Relaxed structures from a DFT study of Al on Si's site next to interstitial H in SiO2 (P3221)

They can include metastable forms, forms that only their symmetry keeps from distorting, and reference structures, such as a clean host or a free molecule. Many lattices were held, and may come from another functional. Learned potentials proposed many of the starting structures, and made any amorphous part.

A supercell with the defect (1 Al, 1 H, 96 O and 47 Si atoms, charge +1, net moment 1 μB), relaxed in HSE06:
145
Lattice="-12.2981 4.2602 0 -2.4596 -12.7805 0 7.3788 4.2602 10.8321" pbc="T T T"
Si -1.184 -1.939 0.045
O -4.66 -10.26 0.626
O -7.069 -6.044 0.642
O -2.182 -6.044 0.604
O -4.624 -1.767 0.638
O -11.952 -6.006 0.733
O -9.542 -1.765 0.653
O -7.1 2.43 0.677
O -12.069 2.728 0.756
H 0.18 0.483 1.034
O -2.314 -11.319 1.134
O -9.499 -6.841 1.119
O -12.01 -2.51 1.13
O -9.617 1.782 1.077
O -4.618 -6.753 1.184
O -7.078 -2.49 1.157
O -2.18 -2.47 1.193
O -4.623 1.768 1.165
Si -3.779 -10.807 1.836
Si -6.078 -6.533 1.821
Si -1.17 -6.519 1.763
Si -3.656 -2.281 1.819
Si -8.527 -2.249 1.806
Si -11.02 2.038 1.805
Si -6.075 1.973 1.829
Si -10.881 -6.6 1.863
O -1.644 -7.911 2.433
O -4.173 -3.672 2.436
O 0.719 -3.61 2.378
O -11.462 -7.96 2.459
O -6.586 -7.922 2.46
O -9.036 -3.639 2.451
O -6.552 0.587 2.484
O -1.857 0.619 2.467
O -3.462 -9.689 2.912
O -1.107 -5.395 2.921
O -10.874 -5.43 2.955
O -6.046 -5.413 2.982
O -3.624 -1.199 3.022
O 1.418 -1.152 3.003
O -8.463 -1.134 2.971
O -6.013 3.112 2.971
Si -7.522 -8.544 3.621
Si -2.573 -8.521 3.597
Si -9.955 -4.251 3.616
Si -5.092 -4.28 3.617
Si -0.163 -4.265 3.569
Si -7.513 -0.014 3.632
Si -2.714 -0.051 3.674
Si -9.942 4.238 3.652
O -3.546 -7.413 4.226
O -10.936 -3.151 4.242
O 1.425 1.158 4.219
O -8.457 -7.396 4.26
O -6.008 -3.142 4.294
O -1.07 -3.131 4.258
O -8.433 1.154 4.257
O -3.635 1.071 4.355
O 0.813 -4.896 4.687
O -1.662 -0.631 4.743
O -1.657 -9.152 4.759
O -9.047 -4.903 4.769
O -4.137 -4.913 4.751
O -6.599 -0.638 4.801
O -9.013 3.65 4.815
O -4.131 3.605 4.776
Si -8.521 -6.279 5.424
Si -3.614 -6.291 5.39
Si 1.312 -6.261 5.379
Si -6.064 -2.011 5.444
Si -1.115 -1.997 5.403
Si -8.497 2.252 5.437
Si 1.324 2.251 5.409
Si -3.637 2.24 5.473
O -2.156 -6.051 6.023
O -9.522 -1.781 6.009
O 0.345 -1.741 6.03
O -2.15 2.46 6.048
O -7.068 -6.02 6.063
O -4.597 -1.76 6.064
O -7.046 2.509 6.076
O 2.774 2.491 6.06
O 0.309 1.72 6.539
O -4.613 -6.8 6.55
O 0.311 -6.734 6.55
O -7.062 -2.478 6.626
O -2.109 -2.466 6.578
O 2.787 -2.506 6.584
O -7.067 6.013 6.585
O -4.606 1.81 6.684
Si -6.055 -6.532 7.209
Si -1.15 -6.521 7.192
Si -3.572 -2.258 7.205
Si -8.541 -2.219 7.214
Si 1.328 -2.248 7.212
Si -1.137 1.968 7.206
Si 3.775 1.999 7.226
Si -6.083 2.045 7.284
O -1.652 -7.902 7.85
O -4.046 -3.682 7.79
O 0.791 -3.635 7.829
O 3.251 -7.852 7.893
O -1.655 0.592 7.864
O 3.256 0.63 7.888
O -6.618 0.676 7.932
O -4.136 4.89 7.872
O -1.094 -5.39 8.343
O 3.772 -5.325 8.34
O -5.942 -5.407 8.367
O -3.529 -1.169 8.399
O 1.386 -1.134 8.378
O -1.045 3.092 8.356
O 3.85 3.134 8.371
O -6.049 3.193 8.421
Si 2.292 -8.489 9.019
Si -4.942 -4.301 8.966
Si -0.155 -4.25 8.978
Si 4.654 -4.165 9.037
Si -2.596 -0.011 9.026
Si 2.296 0.022 9.036
Si -0.126 4.243 9.002
Si -5.056 4.29 9.052
O -1.082 -3.094 9.609
O 3.686 -2.999 9.59
O 1.339 1.165 9.644
O -1.09 5.358 9.648
O 1.334 -7.361 9.651
O -5.806 -3.141 9.68
O -3.533 1.13 9.665
O -5.919 5.463 9.744
O -4.012 -4.906 10.127
O 0.747 -4.863 10.169
O -1.685 -0.623 10.214
O -4.112 3.639 10.181
O 0.801 3.656 10.183
O 5.669 3.691 10.213
O -6.839 -0.488 10.294
O 3.197 -0.547 10.251
Si 1.252 -6.245 10.806
Si -1.124 -2.011 10.796
Si 3.715 -1.959 10.827
Al -6.148 -1.916 10.794
Si -3.608 2.254 10.821
Si 1.298 2.266 10.823
Si -1.145 6.474 10.805
